Relaxed structures from a DFT study of an ordered monolayer of the thiol C10H5F17S (R-SH → RS* + H*, R = 1H,1H,2H,2H-perfluorodecyl, H* on a surface anion) on bare Cu2O(111)

They can include metastable forms, forms that only their symmetry keeps from distorting, and reference structures, such as a clean host or a free molecule. Many lattices were held, and may come from another functional. Learned potentials proposed many of the starting structures, and made any amorphous part.

A slab (32 Cu and 16 O atoms), relaxed in rev-vdW-DF2 with the first 24 atoms held:
48
Lattice="0 10.3618 0 -5.9824 0 0 0 0 42" pbc="T T F"
O -2.482 1.739 1
O -5.474 6.92 1
Cu -1.04 2.603 1.627
Cu -4.031 7.784 1.627
Cu -2.604 0.077 1.687
Cu -3.858 2.662 1.716
Cu -5.595 5.258 1.687
Cu -0.867 7.843 1.716
O -5.477 3.472 2.111
O -2.486 8.653 2.111
Cu -2.011 4.684 2.224
Cu -5.002 9.865 2.224
O -0.15 0.395 3.472
O -3.141 5.576 3.472
Cu -5.933 3.676 3.914
Cu -2.941 8.857 3.914
Cu -4.649 1.229 4.211
Cu -1.657 1.218 4.158
Cu -4.649 6.399 4.158
Cu -1.658 6.41 4.211
Cu -3.211 3.872 4.253
Cu -0.219 9.053 4.253
O -3.14 2.11 4.836
O -0.149 7.291 4.836
O -0.253 3.799 5.763
O -3.235 8.974 5.764
Cu -1.752 4.717 6.4
Cu -1.721 9.83 6.446
Cu -4.735 9.894 6.395
Cu -0.226 2.087 6.509
Cu -4.72 4.647 6.451
Cu -3.214 7.262 6.509
Cu -3.166 1.867 6.691
Cu -0.181 7.053 6.691
O -0.254 0.357 7.184
O -3.255 5.535 7.193
O -3.164 1.495 8.537
O -0.173 6.682 8.537
Cu -5.917 9.542 8.647
Cu -2.919 4.373 8.666
Cu -4.652 2.493 9.039
Cu -0.27 4.886 9.038
Cu -3.267 10.057 9.034
Cu -1.638 2.393 9.106
Cu -4.627 7.572 9.109
Cu -1.662 7.669 9.051
O -0.169 3.222 9.773
O -3.16 8.399 9.785
